Relaxed structures from a DFT study of Ga on Hf's site next to a vacancy of O in HfZrO4 (Pc)

They can include metastable forms and reference structures, such as a clean host or a free molecule. Learned potentials proposed many of the starting structures, and made any amorphous part.

A periodic cell (GaHf23O95Zr24, charge -1), relaxed in DD-r2SCAN (20.5% exact exchange):
143
Lattice="-5.2573 -10.0683 5.0593 -5.2122 5.0342 -10.1186 5.2723 -5.0342 -10.1186" pbc="T T T"
Zr -0.055 -1.143 -17.785
O -1.473 -4.98 -16.561
O -1.348 -0.002 -16.417
O -3.235 -2.855 -15.871
Hf -2.389 -6.165 -15.191
Hf -2.483 -1.165 -15.104
Ga -0.101 -3.209 -15.015
O -1.187 -4.75 -13.981
O -3.808 -5.227 -13.923
O -3.81 -0.175 -13.912
O -1.186 0.203 -13.908
O -4.504 -7.907 -13.368
O -1.884 -7.153 -13.359
O -4.502 -2.858 -13.389
O 0.7 -2.854 -13.253
O -1.931 -2.112 -13.294
Zr -0.098 -6.128 -12.722
Zr -2.732 -3.871 -12.664
Zr 2.469 -3.879 -12.671
Zr -2.72 -8.851 -12.639
Zr -5.359 -6.215 -12.647
Zr -0.132 -1.143 -12.59
Zr -2.75 1.197 -12.636
O -4.012 -10.261 -11.379
O -1.384 -9.883 -11.373
O -3.979 -5.225 -11.376
O -1.348 -4.826 -11.396
O 3.865 -4.839 -11.373
O -3.993 -0.188 -11.39
O -1.38 0.209 -11.354
O 1.248 -5.223 -11.341
O -5.948 -7.276 -10.859
O -5.93 -2.193 -10.855
O -3.308 -7.89 -10.818
O -0.685 -7.206 -10.839
O -3.299 -2.857 -10.81
O 1.943 -2.855 -10.803
O -0.675 -2.149 -10.774
O -3.312 2.195 -10.844
Hf -2.426 -11.267 -10.115
Hf -5.036 -8.918 -10.104
Hf 0.19 -8.882 -10.125
Hf -2.395 -6.197 -10.131
Hf 2.82 -6.201 -10.108
Hf -5.024 -3.85 -10.098
Hf 0.214 -3.848 -10.105
Hf -2.432 -1.161 -10.097
Hf -5.044 1.163 -10.13
O -3.812 -10.266 -8.852
O -1.186 -9.869 -8.853
O -3.792 -5.223 -8.855
O -6.408 -4.868 -8.862
O -1.174 -4.847 -8.867
O 4.076 -4.823 -8.855
O -3.819 -0.15 -8.889
O -6.429 0.199 -8.897
O 1.458 -5.214 -8.831
O -1.187 0.18 -8.842
O -7.138 -2.193 -8.356
O -1.916 -12.234 -8.308
O -4.535 -7.915 -8.31
O 0.708 -7.897 -8.311
O -7.146 -7.193 -8.3
O -1.914 -7.192 -8.308
O 3.364 -7.179 -8.256
O -4.529 -2.87 -8.287
O 0.729 -2.882 -8.271
O -1.909 -2.162 -8.294
O -4.535 2.177 -8.321
Zr -0.146 -11.243 -7.593
Zr -2.756 -8.886 -7.584
Zr 2.49 -8.907 -7.607
Zr -5.369 -6.21 -7.58
Zr -0.137 -6.208 -7.589
Zr 2.493 -3.865 -7.552
Zr -7.986 -3.842 -7.583
Zr -2.767 -3.844 -7.569
Zr -0.145 -1.169 -7.577
Zr -5.365 -1.128 -7.532
Zr -2.818 1.164 -7.502
O -3.86 -0.35 -6.397
O -4.013 -10.24 -6.297
O 1.183 -10.222 -6.322
O -1.41 -9.882 -6.311
O -9.248 -5.212 -6.311
O -4.007 -5.234 -6.314
O 1.217 -5.219 -6.297
O -6.624 -4.855 -6.315
O -1.385 -4.854 -6.324
O -1.333 0.225 -6.298
O -0.701 -12.233 -5.759
O -3.327 -7.883 -5.766
O -5.94 -7.213 -5.756
O -0.694 -7.218 -5.778
O -8.564 -2.833 -5.78
O -0.698 -2.169 -5.772
O -3.381 2.203 -5.755
O -3.284 -2.918 -5.702
O 1.942 -2.887 -5.737
O -5.934 -2.198 -5.748
Hf 0.195 -13.909 -5.081
Hf 0.173 -8.902 -5.058
Hf -2.441 -6.2 -5.061
Hf 0.156 -3.844 -5.057
Hf -2.472 -1.136 -5.059
Hf -2.442 -11.246 -5.049
Hf -5.067 -8.892 -5.026
Hf -7.669 -6.211 -5.048
Hf -5.048 -3.861 -5.043
O -3.816 -10.255 -3.786
O -1.195 -9.883 -3.795
O -9.058 -5.21 -3.8
O -3.827 -5.242 -3.792
O -1.204 -4.856 -3.808
O -6.449 -4.837 -3.791
O -1.189 0.182 -3.794
O -3.772 -0.256 -3.724
O -1.923 -7.209 -3.26
O -1.924 -12.236 -3.235
O -4.544 -7.914 -3.228
O -7.169 -7.199 -3.237
O -4.56 -2.881 -3.219
O 0.697 -2.868 -3.246
O -1.899 -2.185 -3.218
Zr -2.767 -8.894 -2.513
Zr -5.41 -6.217 -2.517
Zr -0.165 -6.217 -2.527
Zr -2.789 -3.847 -2.53
Zr -0.16 -1.173 -2.517
O -1.383 -9.899 -1.251
O -4.032 -5.216 -1.254
O -1.399 -4.848 -1.275
O -3.995 -10.278 -1.247
O -3.338 -7.892 -0.715
O -5.956 -7.209 -0.69
O -3.317 -2.863 -0.676
O -0.708 -2.156 -0.675
Hf -2.443 -11.241 0.009
Hf -5.064 -8.907 0.007
Hf -2.446 -6.203 0.003
O -3.821 -10.252 1.264
O -3.841 -5.236 1.257
O -4.566 -7.91 1.824

A periodic cell (GaHf23O95Zr24, charge +2, net moment 1 μB), relaxed in r2SCAN:
143
Lattice="-5.2808 -10.1022 5.078 -5.2348 5.0511 -10.1561 5.2962 -5.0511 -10.1561" pbc="T T T"
Zr -0.099 -1.188 -17.772
O -1.364 -4.866 -16.474
O -1.367 0.191 -16.502
O -0.658 -2.185 -15.929
Hf -2.405 -6.232 -15.215
Hf 0.219 -3.879 -15.229
Hf -2.404 -1.164 -15.23
O -3.784 -5.241 -13.952
O -1.132 -4.867 -13.955
O -3.773 -0.187 -13.953
O -1.154 0.188 -13.978
O -4.532 -7.922 -13.45
O -1.874 -7.214 -13.404
O -4.519 -2.868 -13.415
O 0.801 -2.883 -13.411
O -1.851 -2.183 -13.401
Zr 2.583 -3.945 -12.819
Zr -0.08 -1.186 -12.764
Zr -2.751 -8.916 -12.703
Zr -2.737 -3.884 -12.692
Zr -2.727 1.169 -12.665
Zr -5.352 -6.249 -12.643
Zr -0.106 -6.203 -12.627
O -4.005 -10.292 -11.409
O -1.376 -9.889 -11.402
O -4.033 -5.21 -11.389
O -1.444 -4.918 -11.435
O 3.857 -4.899 -11.444
O -4.009 -0.188 -11.393
O -1.337 0.079 -11.404
O 1.248 -4.851 -11.325
O -3.339 -7.892 -10.896
O -3.26 -2.846 -10.864
O -0.623 -2.411 -10.886
O -5.95 -2.198 -10.881
O -3.322 2.182 -10.871
O -5.961 -7.247 -10.847
O -0.675 -7.215 -10.835
Hf -2.425 -11.276 -10.166
Hf -5.055 -8.922 -10.157
Hf -2.446 -6.223 -10.155
Hf 0.201 -8.921 -10.147
Hf 2.822 -6.202 -10.129
Hf -5.072 -3.874 -10.135
Hf -2.457 -1.163 -10.101
Hf -5.067 1.184 -10.144
Ga 0.108 -4.024 -10.001
O -3.805 -10.288 -8.873
O -1.175 -9.933 -8.877
O -3.812 -5.248 -8.874
O -6.444 -4.864 -8.884
O -1.167 -4.867 -8.9
O 4.067 -4.848 -8.897
O -3.789 -0.184 -8.871
O -1.136 0.149 -8.884
O -6.436 0.179 -8.878
O 1.434 -5.29 -8.833
O 0.875 -2.76 -8.755
O -1.92 -12.289 -8.369
O -7.187 -7.242 -8.361
O -4.525 -2.865 -8.358
O -4.539 -7.955 -8.322
O 0.718 -7.96 -8.326
O -1.913 -7.236 -8.337
O 3.356 -7.231 -8.349
O -7.182 -2.178 -8.35
O -1.864 -2.195 -8.343
O -4.547 2.164 -8.324
Zr -0.153 -11.295 -7.605
Zr -2.742 -8.912 -7.612
Zr 2.504 -8.932 -7.608
Zr -0.122 -6.254 -7.605
Zr -5.411 -6.247 -7.613
Zr -8.04 -3.865 -7.608
Zr -2.762 -3.882 -7.615
Zr 2.497 -3.881 -7.636
Zr -5.406 -1.196 -7.597
Zr -0.082 -1.221 -7.632
Zr -2.75 1.191 -7.588
O 1.228 -10.307 -6.32
O -1.359 -9.903 -6.305
O -4.035 -5.27 -6.324
O -9.305 -5.239 -6.327
O 1.24 -5.224 -6.318
O -6.675 -4.884 -6.33
O -1.402 -4.887 -6.342
O -4.031 -0.198 -6.316
O -1.381 0.161 -6.348
O -3.989 -10.515 -6.248
O 1.868 -2.804 -5.921
O -0.709 -2.24 -5.857
O -1.002 -12.424 -5.835
O -3.328 -7.983 -5.786
O 1.943 -7.903 -5.789
O -5.987 -7.293 -5.806
O -0.705 -7.245 -5.778
O -3.355 -2.874 -5.813
O -8.688 -2.819 -5.801
O -6.008 -2.226 -5.814
O -3.324 2.173 -5.775
Hf 0.172 -13.988 -5.087
Hf -5.065 -8.94 -5.056
Hf 0.23 -8.9 -5.074
Hf -7.716 -6.235 -5.07
Hf -2.451 -6.239 -5.076
Hf -5.084 -3.883 -5.069
Hf 0.183 -3.893 -5.066
Hf -2.434 -1.215 -5.118
Hf -2.368 -11.125 -4.929
O -1.17 -9.902 -3.796
O -9.113 -5.24 -3.815
O -3.826 -5.228 -3.808
O -6.472 -4.866 -3.809
O -1.194 -4.875 -3.821
O -3.805 -0.239 -3.79
O -1.193 0.164 -3.835
O -3.794 -10.205 -3.74
O -4.575 -7.895 -3.278
O -7.2 -7.223 -3.262
O -1.932 -7.207 -3.259
O -4.574 -2.862 -3.273
O 0.731 -2.888 -3.286
O -1.897 -2.193 -3.31
O -1.893 -12.26 -3.235
Zr -2.783 -8.854 -2.466
Zr -5.413 -6.213 -2.529
Zr -0.141 -6.225 -2.533
Zr -2.793 -3.852 -2.549
Zr -0.134 -1.215 -2.529
O -1.41 -4.841 -1.252
O -4.058 -10.271 -1.236
O -1.422 -9.919 -1.244
O -4.035 -5.204 -1.247
O -3.407 -2.748 -0.781
O -3.371 -7.88 -0.692
O -5.993 -7.239 -0.727
O -0.724 -2.191 -0.705
Hf -2.477 -11.276 -0.003
Hf -5.1 -8.921 -0.001
Hf -2.449 -6.2 0.01
O -3.842 -10.287 1.277
O -3.841 -5.243 1.271
O -4.605 -7.94 1.831

A periodic cell (GaHf23O95Zr24, charge +1), relaxed in r2SCAN:
143
Lattice="-5.2808 -10.1022 5.078 -5.2348 5.0511 -10.1561 5.2962 -5.0511 -10.1561" pbc="T T T"
Zr -0.099 -1.194 -17.775
O -1.361 -4.866 -16.475
O -1.363 0.187 -16.499
O -0.66 -2.196 -15.949
Hf -2.402 -6.224 -15.208
Hf 0.217 -3.875 -15.229
Hf -2.401 -1.16 -15.233
O -1.125 -4.867 -13.952
O -3.783 -0.183 -13.961
O -1.16 0.178 -13.963
O -3.776 -5.227 -13.944
O -4.531 -7.917 -13.452
O -1.872 -7.219 -13.406
O -4.529 -2.861 -13.416
O 0.797 -2.877 -13.417
O -1.879 -2.185 -13.443
Zr 2.567 -3.939 -12.806
Zr -2.751 -8.916 -12.698
Zr -2.74 -3.864 -12.668
Zr -0.113 -1.225 -12.689
Zr -2.732 1.167 -12.676
Zr -5.362 -6.251 -12.642
Zr -0.115 -6.195 -12.609
O -4.008 -10.3 -11.412
O -1.382 -9.897 -11.4
O -4.058 -5.222 -11.384
O -1.483 -4.956 -11.447
O 3.84 -4.896 -11.435
O -3.999 -0.192 -11.406
O -1.334 0.145 -11.402
O 1.209 -4.785 -11.297
O -3.345 -7.905 -10.894
O -5.966 -7.254 -10.85
O -3.324 -2.861 -10.851
O -0.653 -2.295 -10.912
O -5.975 -2.198 -10.888
O -3.322 2.191 -10.877
O -0.685 -7.23 -10.833
Hf -2.439 -11.28 -10.161
Hf -5.065 -8.943 -10.147
Hf 0.196 -8.922 -10.142
Hf -2.459 -6.234 -10.149
Hf 2.814 -6.197 -10.114
Hf -5.082 -3.867 -10.14
Ga -0.013 -3.858 -10.079
Hf -2.393 -1.209 -10.141
Hf -5.052 1.174 -10.147
O -3.807 -10.284 -8.877
O -1.177 -9.934 -8.878
O -3.819 -5.249 -8.873
O -6.453 -4.866 -8.879
O 4.076 -4.85 -8.894
O -1.163 -4.846 -8.933
O -3.778 -0.202 -8.883
O -6.432 0.173 -8.883
O -1.131 0.151 -8.88
O 1.477 -5.344 -8.795
O 0.833 -2.83 -8.641
O -1.926 -12.286 -8.357
O 3.376 -7.254 -8.361
O -7.186 -7.239 -8.353
O -7.186 -2.177 -8.351
O 0.717 -7.966 -8.326
O -4.54 -7.944 -8.325
O -1.909 -7.224 -8.331
O -4.544 -2.879 -8.341
O -1.873 -2.197 -8.344
O -4.535 2.159 -8.332
Zr -0.147 -11.29 -7.609
Zr -2.756 -8.919 -7.614
Zr 2.506 -8.933 -7.61
Zr -5.411 -6.241 -7.609
Zr -0.112 -6.23 -7.634
Zr -8.043 -3.864 -7.608
Zr -2.767 -3.883 -7.622
Zr 2.476 -3.883 -7.645
Zr -5.397 -1.194 -7.604
Zr -0.082 -1.232 -7.636
Zr -2.748 1.169 -7.606
O -1.399 -4.875 -6.356
O -3.943 -10.437 -6.278
O 1.237 -10.31 -6.317
O -1.332 -9.877 -6.312
O -4.034 -5.258 -6.324
O -9.313 -5.23 -6.326
O 1.233 -5.218 -6.313
O -6.681 -4.877 -6.325
O -4.03 -0.2 -6.314
O -1.386 0.165 -6.341
O 1.876 -2.812 -5.893
O -0.99 -12.409 -5.841
O -3.324 -7.959 -5.783
O 1.944 -7.899 -5.805
O -5.974 -7.27 -5.789
O -0.694 -7.225 -5.773
O -3.352 -2.871 -5.808
O -8.685 -2.816 -5.797
O -6.006 -2.221 -5.813
O -0.711 -2.228 -5.845
O -3.323 2.168 -5.776
Hf 0.17 -13.981 -5.084
Hf -5.062 -8.938 -5.064
Hf 0.24 -8.882 -5.078
Hf -7.714 -6.236 -5.066
Hf -2.444 -6.231 -5.084
Hf -5.085 -3.876 -5.066
Hf 0.183 -3.888 -5.071
Hf -2.435 -1.211 -5.111
Hf -2.349 -11.092 -4.95
O -3.795 -10.221 -3.75
O -1.168 -9.888 -3.798
O -9.109 -5.236 -3.815
O -3.828 -5.229 -3.807
O -6.47 -4.867 -3.804
O -1.199 -4.866 -3.823
O -3.807 -0.242 -3.774
O -1.198 0.169 -3.825
O -1.903 -12.259 -3.264
O -4.576 -7.903 -3.268
O -7.199 -7.226 -3.259
O -1.94 -7.202 -3.259
O -4.578 -2.859 -3.271
O 0.724 -2.883 -3.283
O -1.902 -2.191 -3.305
Zr -2.79 -8.853 -2.469
Zr -5.417 -6.219 -2.526
Zr -0.145 -6.22 -2.535
Zr -2.8 -3.849 -2.55
Zr -0.142 -1.217 -2.52
O -1.412 -4.837 -1.254
O -4.062 -10.274 -1.239
O -1.434 -9.922 -1.245
O -4.036 -5.2 -1.245
O -3.418 -2.732 -0.79
O -3.379 -7.882 -0.693
O -5.992 -7.237 -0.717
O -0.72 -2.195 -0.704
Hf -2.479 -11.28 0.001
Hf -5.107 -8.927 -0.001
Hf -2.45 -6.202 0.006
O -3.847 -10.286 1.277
O -3.841 -5.246 1.272
O -4.607 -7.939 1.831

A periodic cell (GaHf23O95Zr24, charge -1), relaxed in r2SCAN:
143
Lattice="-5.2808 -10.1022 5.078 -5.2348 5.0511 -10.1561 5.2962 -5.0511 -10.1561" pbc="T T T"
Zr -0.053 -1.144 -17.857
O -1.48 -4.995 -16.618
O -1.357 -0.009 -16.475
O -3.245 -2.862 -15.928
Hf -2.4 -6.188 -15.249
Hf -2.498 -1.166 -15.16
Ga -0.114 -3.218 -15.076
O -3.822 -5.248 -13.974
O -1.193 -4.769 -14.03
O -3.824 -0.177 -13.961
O -1.187 0.206 -13.96
O -4.527 -7.935 -13.42
O -1.895 -7.177 -13.408
O -4.524 -2.87 -13.439
O 0.703 -2.865 -13.295
O -1.94 -2.12 -13.349
Zr -0.097 -6.149 -12.772
Zr -2.73 -8.881 -12.688
Zr -5.381 -6.236 -12.697
Zr -2.744 -3.887 -12.713
Zr 2.481 -3.892 -12.721
Zr -2.76 1.203 -12.684
Zr -0.131 -1.147 -12.639
O -4.034 -10.297 -11.418
O -1.393 -9.917 -11.412
O -3.999 -5.243 -11.414
O 1.25 -5.242 -11.38
O 3.879 -4.855 -11.412
O -1.356 -4.842 -11.434
O -4.013 -0.189 -11.429
O -1.389 0.209 -11.393
O -3.323 -7.914 -10.856
O -5.975 -7.306 -10.898
O -0.688 -7.234 -10.876
O -5.956 -2.203 -10.893
O -3.326 2.205 -10.882
O -3.313 -2.864 -10.848
O 1.953 -2.863 -10.837
O -0.679 -2.16 -10.812
Hf -2.434 -11.305 -10.155
Hf 0.192 -8.912 -10.164
Hf -2.404 -6.218 -10.17
Hf -5.065 1.167 -10.17
Hf -5.056 -8.948 -10.143
Hf 2.835 -6.222 -10.148
Hf -5.044 -3.862 -10.137
Hf 0.217 -3.861 -10.145
Hf -2.441 -1.164 -10.136
O -3.824 -10.303 -8.885
O -1.185 -9.898 -8.885
O -3.803 -5.243 -8.887
O 1.47 -5.235 -8.862
O -6.431 -4.882 -8.895
O -1.174 -4.86 -8.899
O 4.098 -4.834 -8.889
O -3.831 -0.151 -8.922
O -6.452 0.202 -8.928
O -1.186 0.183 -8.875
O -7.173 -2.199 -8.387
O -4.559 2.181 -8.352
O -1.926 -12.273 -8.34
O -4.558 -7.943 -8.342
O 0.708 -7.926 -8.342
O -7.181 -7.214 -8.331
O -1.925 -7.214 -8.339
O 3.377 -7.202 -8.289
O -4.554 -2.881 -8.318
O 0.729 -2.894 -8.302
O -1.922 -2.166 -8.325
Zr -0.145 -11.281 -7.624
Zr -2.767 -8.916 -7.615
Zr 2.502 -8.936 -7.639
Zr -5.39 -6.23 -7.611
Zr -0.136 -6.229 -7.62
Zr -8.02 -3.855 -7.615
Zr -2.778 -3.856 -7.599
Zr 2.506 -3.877 -7.581
Zr -0.143 -1.173 -7.609
Zr -5.386 -1.13 -7.561
Zr -2.827 1.17 -7.534
O -3.878 -0.352 -6.416
O -4.033 -10.275 -6.316
O 1.186 -10.256 -6.342
O -1.419 -9.915 -6.331
O -4.028 -5.251 -6.333
O -9.291 -5.23 -6.332
O 1.217 -5.236 -6.316
O -6.656 -4.87 -6.336
O -1.395 -4.87 -6.344
O -1.34 0.227 -6.319
O -0.704 -12.277 -5.779
O -3.341 -7.907 -5.786
O -5.966 -7.241 -5.777
O -0.696 -7.245 -5.797
O 1.951 -2.895 -5.756
O -8.602 -2.84 -5.8
O -5.96 -2.206 -5.765
O -0.702 -2.179 -5.792
O -3.386 2.216 -5.783
O -3.299 -2.924 -5.72
Hf 0.197 -13.955 -5.103
Hf -2.451 -11.284 -5.069
Hf 0.175 -8.931 -5.078
Hf -7.699 -6.232 -5.07
Hf -2.451 -6.221 -5.082
Hf -5.069 -3.872 -5.063
Hf 0.156 -3.856 -5.078
Hf -2.481 -1.138 -5.082
Hf -5.087 -8.922 -5.048
O -3.827 -10.293 -3.8
O -1.196 -9.913 -3.809
O -3.839 -5.263 -3.806
O -9.093 -5.23 -3.815
O -6.473 -4.851 -3.805
O -1.205 -4.87 -3.821
O -1.191 0.185 -3.809
O -3.786 -0.26 -3.739
O -7.202 -7.223 -3.253
O -1.935 -7.231 -3.272
O 0.697 -2.879 -3.259
O -1.936 -12.274 -3.246
O -4.567 -7.943 -3.241
O -4.584 -2.893 -3.23
O -1.911 -2.19 -3.23
Zr -2.778 -8.924 -2.525
Zr -5.432 -6.237 -2.529
Zr -0.166 -6.238 -2.538
Zr -2.801 -3.86 -2.542
Zr -0.161 -1.177 -2.529
O -1.392 -9.932 -1.252
O -4.053 -5.234 -1.254
O -1.408 -4.864 -1.276
O -4.015 -10.314 -1.249
O -3.352 -7.916 -0.716
O -5.979 -7.235 -0.69
O -3.333 -2.869 -0.676
O -0.711 -2.166 -0.676
Hf -2.453 -11.278 0.006
Hf -5.085 -8.937 0.004
Hf -2.456 -6.225 0.001
O -3.833 -10.29 1.268
O -3.853 -5.257 1.262
O -4.59 -7.94 1.83
